Relaxed structures from a DFT study of N2 adsorbed on Pt(111)

They can include metastable forms and reference structures, such as a clean host or a free molecule. Learned potentials proposed many of the starting structures, and made any amorphous part.

A slab (N2Pt76), relaxed in rev-vdW-DF2 with the first 38 atoms held:
78
Lattice="12.1874 0 0 -6.0937 10.5546 0 0 0 22.5" pbc="T T F"
Pt 0 0 6
Pt 4.811 0.555 6
Pt 9.622 1.111 6
Pt 2.245 1.667 6
Pt 7.056 2.222 6
Pt -0.321 2.777 6
Pt 4.49 3.333 6
Pt 9.301 3.889 6
Pt 1.924 4.444 6
Pt 6.735 5 6
Pt -0.641 5.555 6
Pt 4.169 6.111 6
Pt -3.207 6.666 6
Pt 1.604 7.222 6
Pt 6.414 7.777 6
Pt -0.962 8.333 6
Pt 3.849 8.888 6
Pt -3.528 9.444 6
Pt 1.283 9.999 6
Pt 3.207 0.37 8.283
Pt 8.018 0.926 8.283
Pt 0.641 1.481 8.283
Pt 5.452 2.037 8.283
Pt 10.263 2.592 8.283
Pt 2.886 3.148 8.283
Pt 7.697 3.703 8.283
Pt 0.321 4.259 8.283
Pt 5.132 4.814 8.283
Pt -2.245 5.37 8.283
Pt 2.566 5.925 8.283
Pt 7.377 6.481 8.283
Pt 0 7.036 8.283
Pt 4.811 7.592 8.283
Pt -2.566 8.147 8.283
Pt 2.245 8.703 8.283
Pt -5.132 9.258 8.283
Pt -0.321 9.814 8.283
Pt 4.49 10.369 8.283
Pt 1.605 0.182 10.54
Pt 6.415 0.74 10.533
Pt 11.227 1.296 10.539
Pt 3.856 1.847 10.533
Pt 8.663 2.405 10.54
Pt 1.288 2.96 10.539
Pt -1.28 4.075 10.532
Pt 3.532 4.626 10.541
Pt 0.969 5.739 10.54
Pt -1.6 6.845 10.533
Pt 3.215 7.405 10.533
Pt -4.167 7.961 10.54
Pt 0.646 8.515 10.537
Pt 5.452 9.069 10.532
Pt -1.922 9.624 10.542
Pt 2.888 10.183 10.541
Pt 6.106 3.534 10.582
Pt 8.322 5.181 10.585
Pt 5.79 6.277 10.586
Pt 0.007 0.018 12.835
Pt 4.818 0.559 12.835
Pt 9.635 1.11 12.837
Pt 2.245 1.67 12.833
Pt 7.074 2.182 12.822
Pt -0.302 2.78 12.835
Pt 4.464 3.313 12.821
Pt 9.351 3.874 12.822
Pt 1.925 4.451 12.837
Pt -0.627 5.561 12.835
Pt 4.134 6.133 12.825
Pt -3.165 6.704 12.82
Pt 1.603 7.234 12.835
Pt 6.419 7.833 12.823
Pt -0.942 8.342 12.834
Pt 3.856 8.897 12.836
Pt -3.515 9.458 12.838
Pt 1.292 9.993 12.835
Pt 6.743 5.01 12.976
N 6.742 4.997 14.936
N 6.744 4.999 16.048

A slab (N2Pt76), relaxed in rev-vdW-DF2 with the first 38 atoms held:
78
Lattice="12.1874 0 0 -6.0937 10.5546 0 0 0 22.5" pbc="T T F"
Pt 0 0 6
Pt 4.811 0.555 6
Pt 9.622 1.111 6
Pt 2.245 1.667 6
Pt 7.056 2.222 6
Pt -0.321 2.777 6
Pt 4.49 3.333 6
Pt 9.301 3.889 6
Pt 1.924 4.444 6
Pt 6.735 5 6
Pt -0.641 5.555 6
Pt 4.169 6.111 6
Pt -3.207 6.666 6
Pt 1.604 7.222 6
Pt 6.414 7.777 6
Pt -0.962 8.333 6
Pt 3.849 8.888 6
Pt -3.528 9.444 6
Pt 1.283 9.999 6
Pt 3.207 0.37 8.283
Pt 8.018 0.926 8.283
Pt 0.641 1.481 8.283
Pt 5.452 2.037 8.283
Pt 10.263 2.592 8.283
Pt 2.886 3.148 8.283
Pt 7.697 3.703 8.283
Pt 0.321 4.259 8.283
Pt 5.132 4.814 8.283
Pt -2.245 5.37 8.283
Pt 2.566 5.925 8.283
Pt 7.377 6.481 8.283
Pt 0 7.036 8.283
Pt 4.811 7.592 8.283
Pt -2.566 8.147 8.283
Pt 2.245 8.703 8.283
Pt -5.132 9.258 8.283
Pt -0.321 9.814 8.283
Pt 4.49 10.369 8.283
Pt 1.607 0.183 10.543
Pt 6.418 0.738 10.543
Pt 11.229 1.294 10.543
Pt 3.853 1.85 10.543
Pt 8.663 2.405 10.543
Pt 1.287 2.961 10.543
Pt 6.097 3.516 10.543
Pt -1.28 4.071 10.543
Pt 3.532 4.627 10.543
Pt 8.342 5.183 10.543
Pt 0.965 5.738 10.543
Pt 5.776 6.294 10.543
Pt -1.601 6.849 10.543
Pt 3.21 7.404 10.543
Pt -4.166 7.96 10.543
Pt 0.644 8.515 10.543
Pt 5.455 9.071 10.543
Pt -1.921 9.627 10.543
Pt 2.89 10.181 10.542
Pt 0.009 0.007 12.836
Pt 4.82 0.564 12.837
Pt 9.629 1.119 12.835
Pt 2.255 1.674 12.836
Pt 7.064 2.23 12.837
Pt -0.312 2.786 12.837
Pt 4.499 3.341 12.837
Pt 9.309 3.897 12.836
Pt 1.934 4.453 12.836
Pt 6.744 5.008 12.837
Pt -0.632 5.564 12.836
Pt 4.178 6.119 12.837
Pt -3.198 6.674 12.837
Pt 1.613 7.23 12.837
Pt 6.424 7.785 12.837
Pt -0.953 8.341 12.837
Pt 3.858 8.897 12.837
Pt -3.519 9.451 12.837
Pt 1.292 10.007 12.837
N -0.561 2.657 16.104
N 10.746 2.219 16.6

A slab (N2Pt76), relaxed in rev-vdW-DF2 with the first 38 atoms held:
78
Lattice="12.1874 0 0 -6.0937 10.5546 0 0 0 22.5" pbc="T T F"
Pt 0 0 6
Pt 4.811 0.555 6
Pt 9.622 1.111 6
Pt 2.245 1.667 6
Pt 7.056 2.222 6
Pt -0.321 2.777 6
Pt 4.49 3.333 6
Pt 9.301 3.889 6
Pt 1.924 4.444 6
Pt 6.735 5 6
Pt -0.641 5.555 6
Pt 4.169 6.111 6
Pt -3.207 6.666 6
Pt 1.604 7.222 6
Pt 6.414 7.777 6
Pt -0.962 8.333 6
Pt 3.849 8.888 6
Pt -3.528 9.444 6
Pt 1.283 9.999 6
Pt 3.207 0.37 8.283
Pt 8.018 0.926 8.283
Pt 0.641 1.481 8.283
Pt 5.452 2.037 8.283
Pt 10.263 2.592 8.283
Pt 2.886 3.148 8.283
Pt 7.697 3.703 8.283
Pt 0.321 4.259 8.283
Pt 5.132 4.814 8.283
Pt -2.245 5.37 8.283
Pt 2.566 5.925 8.283
Pt 7.377 6.481 8.283
Pt 0 7.036 8.283
Pt 4.811 7.592 8.283
Pt -2.566 8.147 8.283
Pt 2.245 8.703 8.283
Pt -5.132 9.258 8.283
Pt -0.321 9.814 8.283
Pt 4.49 10.369 8.283
Pt 1.607 0.183 10.543
Pt 6.418 0.738 10.543
Pt 11.229 1.294 10.543
Pt 3.852 1.849 10.543
Pt 8.663 2.405 10.543
Pt 1.287 2.96 10.543
Pt 6.097 3.516 10.543
Pt -1.279 4.071 10.543
Pt 3.531 4.628 10.543
Pt 8.342 5.182 10.543
Pt 0.966 5.738 10.543
Pt 5.776 6.294 10.543
Pt -1.6 6.848 10.543
Pt 3.21 7.405 10.543
Pt -4.166 7.96 10.543
Pt 0.644 8.515 10.543
Pt 5.455 9.071 10.543
Pt -1.921 9.625 10.542
Pt 2.89 10.182 10.543
Pt 0.009 0.008 12.837
Pt 4.818 0.562 12.835
Pt 9.631 1.118 12.836
Pt 2.253 1.674 12.837
Pt 7.065 2.23 12.837
Pt -0.312 2.785 12.837
Pt 4.498 3.341 12.835
Pt 9.31 3.897 12.836
Pt 1.933 4.452 12.837
Pt 6.744 5.008 12.836
Pt -0.632 5.563 12.837
Pt 4.178 6.118 12.837
Pt -3.198 6.674 12.837
Pt 1.613 7.229 12.837
Pt 6.423 7.785 12.837
Pt -0.953 8.34 12.837
Pt 3.858 8.895 12.837
Pt -3.519 9.451 12.837
Pt 1.292 10.005 12.836
N 6.819 2.135 16.111
N 5.924 1.726 16.607

A slab (N2Pt76), relaxed in rev-vdW-DF2 with the first 38 atoms held:
78
Lattice="12.1874 0 0 -6.0937 10.5546 0 0 0 22.5" pbc="T T F"
Pt 0 0 6
Pt 4.811 0.555 6
Pt 9.622 1.111 6
Pt 2.245 1.667 6
Pt 7.056 2.222 6
Pt -0.321 2.777 6
Pt 4.49 3.333 6
Pt 9.301 3.889 6
Pt 1.924 4.444 6
Pt 6.735 5 6
Pt -0.641 5.555 6
Pt 4.169 6.111 6
Pt -3.207 6.666 6
Pt 1.604 7.222 6
Pt 6.414 7.777 6
Pt -0.962 8.333 6
Pt 3.849 8.888 6
Pt -3.528 9.444 6
Pt 1.283 9.999 6
Pt 3.207 0.37 8.283
Pt 8.018 0.926 8.283
Pt 0.641 1.481 8.283
Pt 5.452 2.037 8.283
Pt 10.263 2.592 8.283
Pt 2.886 3.148 8.283
Pt 7.697 3.703 8.283
Pt 0.321 4.259 8.283
Pt 5.132 4.814 8.283
Pt -2.245 5.37 8.283
Pt 2.566 5.925 8.283
Pt 7.377 6.481 8.283
Pt 0 7.036 8.283
Pt 4.811 7.592 8.283
Pt -2.566 8.147 8.283
Pt 2.245 8.703 8.283
Pt -5.132 9.258 8.283
Pt -0.321 9.814 8.283
Pt 4.49 10.369 8.283
Pt 1.615 0.186 10.528
Pt 6.421 0.738 10.541
Pt 3.85 1.853 10.536
Pt 6.099 3.514 10.536
Pt 3.524 4.621 10.536
Pt 8.338 5.187 10.523
Pt 0.965 5.739 10.542
Pt 5.771 6.292 10.537
Pt -1.6 6.846 10.536
Pt 3.207 7.407 10.538
Pt -4.167 7.962 10.539
Pt 0.652 8.519 10.538
Pt 5.452 9.065 10.53
Pt -1.916 9.626 10.538
Pt 11.227 1.299 10.56
Pt 8.673 2.393 10.562
Pt 1.259 2.956 10.584
Pt -1.27 4.06 10.56
Pt 2.905 10.208 10.582
Pt 4.825 0.561 12.834
Pt 2.276 1.66 12.835
Pt 7.044 2.236 12.832
Pt 4.493 3.341 12.833
Pt 9.274 3.941 12.792
Pt 1.946 4.463 12.838
Pt 6.732 5.01 12.832
Pt -0.634 5.583 12.832
Pt 4.18 6.108 12.834
Pt -3.198 6.682 12.834
Pt 1.612 7.229 12.837
Pt 6.425 7.767 12.832
Pt -0.953 8.344 12.833
Pt 3.862 8.869 12.834
Pt -3.504 9.442 12.831
Pt 1.278 9.996 12.837
Pt -6.05 10.514 12.783
Pt -0.288 2.797 12.947
Pt 9.612 1.094 12.95
N 10.293 1.612 14.924
N -0.972 2.296 14.926
